Relaxed surfaces of WNaSn6Ge24Te32 (R3m)

Miller indices refer to the conventional cell with roughly a = 16.9 Å, c = 21.9 Å. A slab's termination, or an adsorbate's site, needn't be the most stable one. Unless it was free, the lattice is the bulk crystal's, which may come from another functional.

A (10-11) slab (24 Ge, 1 Na, 6 Sn, 32 Te and 1 W atoms, net moment 3 μB), relaxed in r2SCAN+rVV10 with the first 32 atoms held:
64
Lattice="12.1826 0 0 -0.4431 12.1746 0 0 0 24.1608" pbc="T T F"
Ge 8.88 0.212 10.442
Ge 5.734 3.271 10.387
Ge 11.851 3.292 10.442
Ge 2.624 6.332 10.419
Ge 8.679 6.325 10.387
Ge 5.507 9.322 10.419
Ge 2.799 0.221 10.464
Ge 11.62 9.369 10.464
Te 5.618 0.444 10.625
Te 5.409 6.532 10.63
Te 11.501 6.544 10.625
Te 2.483 3.492 10.654
Te 8.567 3.487 10.655
Te 2.254 9.574 10.661
Te 8.34 9.566 10.654
Te 11.695 0.471 10.854
Ge 2.6 3.399 13.48
Ge 8.672 3.385 13.458
Ge 2.356 9.475 13.489
Ge 8.437 9.453 13.48
Sn 5.613 0.429 13.587
Sn 5.402 6.539 13.644
Sn 11.515 6.55 13.587
W 11.656 0.508 13.663
Te 2.282 0.571 13.724
Te 8.796 0.554 13.708
Te 11.506 3.364 13.708
Te 5.398 3.547 13.714
Te 2.29 6.652 13.705
Te 8.391 6.651 13.714
Te 5.175 9.644 13.705
Te 11.252 9.874 13.724
Na 5.485 6.458 7.38
Sn 5.766 0.327 7.632
Te 5.517 3.451 7.642
Sn 11.623 6.4 7.632
Te 8.491 6.536 7.642
Te 2.617 0.447 7.689
Te 8.744 0.451 7.696
Te 11.606 3.42 7.696
Te 2.443 6.543 7.651
Te 5.29 9.495 7.651
Te 11.389 9.543 7.689
Sn 11.87 0.302 7.836
Ge 2.806 3.213 7.882
Ge 8.836 3.227 7.907
Ge 2.561 9.278 7.883
Ge 8.631 9.253 7.882
Te 11.576 0.585 16.403
Ge 5.66 3.385 16.449
Te 2.332 3.634 16.433
Te 8.427 3.622 16.379
Ge 8.562 6.395 16.449
Te 2.104 9.718 16.442
Te 8.193 9.712 16.433
Ge 2.713 0.303 16.464
Ge 8.755 0.271 16.45
Ge 11.788 3.415 16.45
Ge 2.499 6.421 16.462
Ge 5.413 9.444 16.462
Ge 11.535 9.452 16.464
Te 5.484 0.586 16.631
Te 11.354 6.673 16.631
Te 5.251 6.684 16.73

A (11-20) slab (48 Ge, 2 Na, 12 Sn, 64 Te and 2 W atoms, net moment 6 μB), relaxed in r2SCAN+rVV10 with the first 84 atoms held:
128
Lattice="12.1826 0 0 0.8861 17.5169 0 0 0 35.9791" pbc="T T F"
Te 0.234 2.198 11.81
Te 0.931 15.651 11.766
Sn 6.127 0.002 13.761
W 0.084 0.112 13.761
Te 2.943 0.176 13.761
Te 9.458 0.2 13.761
Ge 6.215 4.266 13.761
Ge 12.271 4.262 13.761
Te 9.479 4.55 13.761
Te 3.397 4.553 13.761
Sn 0.504 8.79 13.761
Te 3.616 8.915 13.761
Na 6.628 8.884 13.761
Te 9.675 8.932 13.761
Ge 6.675 12.958 13.761
Ge 12.745 13.023 13.761
Te 3.842 13.297 13.761
Te 9.928 13.308 13.761
Te 0.234 2.198 15.713
Te 6.341 2.334 15.835
Ge 3.504 10.78 15.821
Ge 9.559 10.807 15.838
Te 0.682 11.103 15.839
Te 0.931 15.651 15.756
Ge 3.067 2.039 15.907
Ge 9.14 2.065 15.901
Ge 3.293 6.447 15.866
Ge 9.307 6.451 15.883
Te 0.469 6.715 15.917
Te 6.541 6.732 15.868
Te 6.774 11.097 15.852
Ge 3.745 15.179 15.873
Ge 9.826 15.201 15.864
Te 7.008 15.473 15.902
Ge 6.448 8.583 17.942
Te 3.173 0.166 17.994
Te 9.256 0.169 17.999
Sn 0.224 4.406 18.013
Sn 6.338 4.438 17.964
Te 3.348 4.567 17.991
Te 9.449 4.562 17.999
Ge 12.514 8.636 17.966
Te 3.616 8.924 17.985
Te 9.699 8.927 17.98
Sn 0.667 13.164 17.966
Sn 6.781 13.196 18.015
Te 3.791 13.325 17.988
Te 9.892 13.321 17.98
Ge 6.891 17.342 18.037
Ge 12.957 17.395 18.013
Ge 9.116 2.048 20.141
Te 0.239 2.344 20.14
Te 6.331 2.339 20.128
Ge 3.302 6.42 20.106
Ge 9.383 6.442 20.115
Te 6.565 6.714 20.077
Ge 3.51 10.798 20.072
Ge 9.583 10.823 20.078
Te 6.784 11.092 20.144
Ge 3.736 15.205 20.113
Ge 9.75 15.209 20.097
Te 0.912 15.474 20.062
Te 6.984 15.491 20.111
Ge 3.061 2.022 20.159
Te 0.488 6.893 20.223
Te 0.677 10.956 20.266
Sn 0.061 0.032 22.218
Na 6.185 0.126 22.218
Te 3.173 0.156 22.218
Te 9.232 0.174 22.218
Ge 6.232 4.2 22.218
Ge 12.302 4.265 22.218
Te 3.399 4.539 22.218
Te 9.485 4.549 22.218
Sn 6.57 8.761 22.218
W 0.527 8.87 22.218
Te 3.386 8.935 22.218
Te 9.901 8.959 22.218
Ge 6.659 13.025 22.218
Ge 12.714 13.02 22.218
Te 3.84 13.312 22.218
Te 9.922 13.308 22.218
Te 0.488 6.893 24.213
Te 0.677 10.956 24.169
Te 1.001 15.834 7.449
Te 7.088 15.831 7.395
Ge 9.789 15.693 7.749
Ge 3.736 15.691 7.792
Sn 6.855 13.427 9.306
Te 3.894 13.531 9.532
Te 10.011 13.535 9.498
Sn 0.761 13.642 9.451
Te 3.159 0.202 9.623
Te 9.225 0.204 9.607
Ge 6.828 17.437 9.596
Ge 12.875 17.466 9.625
Ge 3.8 15.448 11.507
Te 7.028 15.405 11.532
Ge 9.892 15.456 11.491
Te 6.884 11.229 11.645
Te 6.363 2.445 11.681
Te 0.769 11.261 11.686
Ge 2.979 2.236 11.949
Ge 9.04 2.259 11.921
Ge 9.571 11.12 12.028
Ge 3.467 11.092 12.051
Ge 3.024 2.333 23.928
Ge 9.128 2.361 23.951
Ge 3.422 10.995 24.03
Ge 9.483 11.018 24.058
Te 0.326 2.503 24.294
Te 6.441 2.471 24.334
Te 6.806 11.204 24.298
Te 6.585 6.647 24.447
Ge 3.357 6.69 24.472
Ge 9.449 6.698 24.488
Te 3.451 4.773 26.448
Ge 6.385 8.678 26.383
Ge 12.432 8.708 26.354
Te 3.602 8.961 26.356
Te 9.668 8.962 26.373
Te 9.568 4.776 26.481
Sn 0.318 4.884 26.528
Sn 6.412 4.668 26.673
Ge 3.293 6.933 28.187
Ge 9.346 6.934 28.23
Te 0.558 7.076 28.53
Te 6.645 7.073 28.584

A (10-11) slab (24 Ge, 1 Na, 6 Sn, 32 Te and 1 W atoms, net moment 3 μB), relaxed in r2SCAN+rVV10 with the first 32 atoms held:
64
Lattice="12.1826 0 0 -0.4431 12.1746 0 0 0 24.2349" pbc="T T F"
Ge 2.6 3.399 10.503
Ge 8.672 3.385 10.48
Ge 2.356 9.475 10.512
Ge 8.437 9.453 10.503
Sn 5.613 0.429 10.609
Sn 11.515 6.55 10.609
W 11.656 0.508 10.686
Te 2.282 0.571 10.747
Te 8.796 0.554 10.73
Te 11.506 3.364 10.73
Te 5.398 3.547 10.737
Sn 5.402 6.539 10.667
Te 2.29 6.652 10.728
Te 8.391 6.651 10.737
Te 5.175 9.644 10.728
Te 11.252 9.874 10.747
Te 11.506 0.653 13.538
Ge 2.6 0.426 13.582
Ge 8.672 0.404 13.568
Ge 5.524 3.496 13.571
Ge 11.651 3.493 13.568
Ge 2.432 6.541 13.562
Ge 8.446 6.527 13.571
Ge 5.291 9.506 13.562
Ge 11.408 9.561 13.582
Te 5.398 0.666 13.721
Te 11.271 6.756 13.721
Te 2.26 3.7 13.768
Te 8.342 3.703 13.771
Te 5.199 6.734 13.768
Te 2.04 9.78 13.773
Te 8.124 9.781 13.768
Te 5.427 0.629 7.587
Te 5.215 6.719 7.571
Te 11.308 6.728 7.587
Te 2.333 3.627 7.726
Te 8.423 3.625 7.739
Te 2.099 9.724 7.732
Te 8.2 9.711 7.726
Ge 2.69 0.338 7.937
Ge 8.786 0.305 7.942
Te 11.575 0.586 7.925
Ge 5.618 3.389 7.932
Ge 11.754 3.384 7.942
Ge 2.492 6.449 7.909
Ge 8.557 6.437 7.932
Ge 5.386 9.45 7.909
Ge 11.5 9.475 7.937
Te 8.512 0.682 16.378
Te 11.367 3.643 16.378
Te 5.288 3.676 16.44
Te 8.258 6.756 16.44
Te 2.4 0.667 16.455
Ge 2.596 3.433 16.486
Ge 8.605 3.45 16.463
Te 2.21 6.755 16.452
Ge 2.348 9.483 16.491
Ge 8.403 9.456 16.486
Te 5.069 9.72 16.452
Te 11.16 9.752 16.455
Sn 11.666 0.498 16.641
Sn 5.556 0.543 16.757
Sn 11.399 6.603 16.757
Na 5.259 6.676 17.094

A (0001) slab (48 Ge, 2 Na, 12 Sn, 64 Te and 2 W atoms, net moment 6 μB), relaxed in r2SCAN+rVV10 with the first 48 atoms held:
128
Lattice="16.9127 0 0 -8.4563 14.6468 0 0 0 29.2143" pbc="T T F"
Te 6.505 3.755 12.931
Te 10.408 3.755 12.931
Te 8.456 7.136 12.931
Te 0 0 13.063
Te -2.078 3.672 13.052
Te 2.078 3.672 13.052
Te -4.224 7.326 13.06
Te 0 7.332 13.052
Te 4.224 7.326 13.06
Te -6.315 11.011 13.052
Te -2.107 10.981 13.052
Te 2.107 10.981 13.052
Te 6.315 11.011 13.052
Te -4.237 14.61 13.052
Te 0 14.642 13.06
Te 4.237 14.61 13.052
Ge 0 2.428 14.519
Ge 8.456 2.404 14.498
Ge -2.059 6.126 14.48
Ge 2.059 6.126 14.48
Ge 6.31 6.121 14.498
Ge 10.602 6.121 14.498
Ge -4.18 9.8 14.48
Ge 4.18 9.8 14.48
Ge -6.354 13.433 14.519
Ge -2.121 13.367 14.48
Ge 2.121 13.367 14.48
Ge 6.354 13.433 14.519
Sn 4.205 2.428 14.695
Sn 12.708 2.428 14.695
Sn 8.456 9.791 14.695
Na 0 9.765 14.829
Te 6.3 1.243 16.692
Te 10.612 1.243 16.692
Te 4.226 4.835 16.692
Te 12.686 4.835 16.692
Te 0 4.893 16.7
Te 8.456 4.882 16.711
Te -2.09 8.558 16.69
Te 2.09 8.558 16.69
Te 6.382 8.569 16.692
Te 10.53 8.569 16.692
Te -4.219 12.2 16.7
Te 0 12.178 16.69
Te 4.219 12.2 16.7
Te 1.995 1.152 16.846
Te 14.918 1.152 16.846
Te 8.456 12.343 16.846
Na 0 0 7.473
Sn 8.456 0.232 7.9
Sn 4.429 7.207 7.9
Sn 12.484 7.207 7.9
Te 0 2.394 9.351
Te 4.224 2.438 9.432
Te 12.689 2.438 9.432
Te -2.2 6.106 9.372
Te 2.2 6.106 9.372
Te -4.269 9.689 9.372
Te 4.269 9.689 9.372
Te 0 9.765 9.428
Te 8.456 9.77 9.432
Te -6.383 13.45 9.351
Te 6.383 13.45 9.351
Te -2.069 13.5 9.372
Te 2.069 13.5 9.372
Te 8.456 2.615 9.658
Te 6.492 6.016 9.658
Te 10.42 6.016 9.658
Ge 2.065 1.192 10.791
Ge 14.848 1.192 10.791
Ge 8.456 12.262 10.791
Ge 6.256 1.256 10.902
Ge 10.656 1.256 10.902
Ge 4.216 4.79 10.902
Ge 12.697 4.79 10.902
Ge -2.074 8.567 10.872
Ge 2.074 8.567 10.872
Ge 6.416 8.601 10.902
Ge 10.497 8.601 10.902
Ge 0 12.16 10.872
Sn 0 4.832 11.136
Sn -4.272 12.231 11.136
Sn 4.272 12.231 11.136
W 8.456 4.882 11.289
Ge -2.127 3.712 18.108
Ge 2.127 3.712 18.108
Ge 6.345 3.663 18.134
Ge 10.567 3.663 18.134
Ge 8.456 7.32 18.134
Ge 0 7.367 18.096
Ge -6.305 10.949 18.108
Ge 6.305 10.949 18.108
Ge -2.076 10.963 18.096
Ge 2.076 10.963 18.096
Ge -4.179 14.633 18.108
Ge 4.179 14.633 18.108
W 0 0 18.483
Sn -4.208 7.335 18.577
Sn 4.208 7.335 18.577
Sn 0 14.624 18.577
Te 0 2.26 20.13
Te -6.5 13.517 20.13
Te 6.5 13.517 20.13
Te 4.206 2.428 20.272
Te 12.707 2.428 20.272
Te 0 9.765 20.265
Te 8.456 9.79 20.272
Te 8.456 2.507 20.436
Te -2.062 6.066 20.397
Te 2.062 6.066 20.397
Te 6.4 6.07 20.436
Te 10.513 6.07 20.436
Te -4.234 9.829 20.397
Te 4.234 9.829 20.397
Te -2.172 13.399 20.397
Te 2.172 13.399 20.397
Ge 2.075 1.198 21.643
Ge 14.837 1.198 21.643
Ge 8.456 12.251 21.643
Ge 6.372 1.197 21.695
Ge 10.54 1.197 21.695
Ge 4.223 4.92 21.695
Ge 12.69 4.92 21.695
Ge -2.143 8.527 21.675
Ge 2.143 8.527 21.675
Ge 6.307 8.53 21.695
Ge 10.606 8.53 21.695
Ge 0 12.239 21.675

A (21-31) slab (48 Ge, 2 Na, 12 Sn, 64 Te and 2 W atoms, net moment 6 μB), relaxed in r2SCAN+rVV10 with the first 48 atoms held:
128
Lattice="12.1826 0 0 1.3292 27.6027 0 0 0 25.3961" pbc="T T F"
Ge 6.891 12.637 11.123
Ge 3.504 5.712 11.223
Ge 9.559 5.742 11.214
Ge 0.775 12.68 11.163
Ge 4.188 19.549 11.174
Ge 10.269 19.572 11.172
Te 1.374 20.034 11.208
Ge 1.417 26.478 11.186
Ge 7.545 26.483 11.188
Te 0.682 6.024 11.304
Te 6.774 6.023 11.291
Te 4.059 12.948 11.269
Te 10.143 12.952 11.265
Te 7.451 19.819 11.292
Te 4.726 26.756 11.276
Te 10.808 26.752 11.275
Te 1.563 23.915 12.412
Ge 3.745 9.914 12.521
Ge 9.826 9.933 12.536
Sn 1.11 16.99 12.55
Ge 4.396 23.705 12.548
Sn 0.504 3.186 12.574
Te 3.616 3.305 12.612
Na 6.628 3.276 12.602
Te 9.675 3.322 12.617
Te 7.008 10.203 12.583
Sn 7.224 17.005 12.606
Te 4.234 17.137 12.62
Te 10.335 17.134 12.611
Ge 10.469 23.731 12.55
Te 7.67 24.008 12.57
Te 0.931 10.328 12.776
Ge 3.953 14.092 13.829
Ge 10.026 14.115 13.843
Ge 3.293 0.31 13.859
Ge 9.307 0.309 13.876
Te 6.541 0.582 13.949
Ge 0.562 7.216 13.87
Ge 6.675 7.154 13.851
Ge 7.335 20.945 13.897
Ge 1.218 21.003 13.89
Te 0.469 0.55 13.99
Te 3.842 7.476 13.954
Te 9.928 7.486 13.958
Te 7.227 14.35 13.988
Te 4.502 21.283 13.961
Te 10.586 21.284 13.966
Te 1.12 14.183 14.063
Te 1.235 21.308 7.517
Te 7.078 11.684 8.584
Te 10.42 18.6 8.631
Te 7.742 25.453 8.647
Te 3.673 4.658 8.696
Te 9.773 4.673 8.688
Te 0.979 11.661 8.654
Te 4.293 18.432 8.693
Ge 1 18.887 8.674
Te 1.566 25.113 8.79
Ge 0.306 4.518 8.912
Ge 6.422 4.484 8.9
Ge 7.045 18.359 8.871
Ge 3.712 11.405 9.007
Ge 9.775 11.437 8.967
Ge 4.286 25.181 9.038
Ge 10.414 25.217 8.989
Te 6.7 1.977 9.714
Te 0.617 1.984 9.82
Te 7.407 15.855 9.78
Sn 6.83 8.949 9.896
W 1.334 22.551 9.877
Sn 7.398 22.697 9.888
Ge 3.415 2.211 10.046
Ge 9.405 2.212 10.027
Te 3.852 8.817 10.01
Te 9.972 8.854 9.982
Sn 0.725 9.05 10.001
Te 1.246 15.688 9.967
Ge 10.206 16.145 9.968
Te 4.27 22.611 10.03
Te 10.76 22.652 10.036
Ge 3.983 15.977 10.072
Sn 1.55 25.131 15.216
W 0.962 11.641 15.316
Te 3.827 11.659 15.291
Te 10.35 11.697 15.299
Te 7.429 18.554 15.322
Te 10.802 25.488 15.301
Te 0.712 4.666 15.423
Ge 3.56 4.706 15.436
Ge 9.579 4.704 15.44
Te 6.809 4.759 15.385
Ge 10.147 18.539 15.434
Te 1.359 18.599 15.386
Sn 7.004 11.622 15.541
Ge 4.14 18.56 15.543
Sn 7.71 25.261 15.512
Te 4.767 25.592 15.476
Ge 0.31 1.915 16.349
Ge 6.492 1.748 16.386
Ge 3.68 8.577 16.491
Ge 9.724 8.57 16.506
Te 0.917 9.018 16.48
Ge 0.897 15.452 16.513
Ge 7.019 15.491 16.502
Te 4.239 15.689 16.532
Te 3.749 2.017 16.567
Te 9.747 1.985 16.579
Te 6.943 8.728 16.627
Te 10.319 15.711 16.552
Ge 4.344 22.245 16.58
Ge 10.313 22.305 16.554
Te 1.535 22.468 16.593
Te 7.602 22.526 16.578
Ge 3.873 13.191 17.609
Ge 10.002 13.214 17.637
Ge 10.754 26.99 17.582
Te 1.13 12.971 17.722
Ge 5.17 27.128 17.661
Te 9.866 6.144 17.841
Te 3.726 6.164 17.841
Sn 0.567 6.408 17.87
Te 4.416 19.868 17.935
Te 10.402 19.889 17.871
Sn 6.656 6.154 17.971
Te 7.291 13.188 18.032
Sn 1.217 19.888 18.032
Te 8.019 27.013 18.053
Na 7.4 19.871 18.213
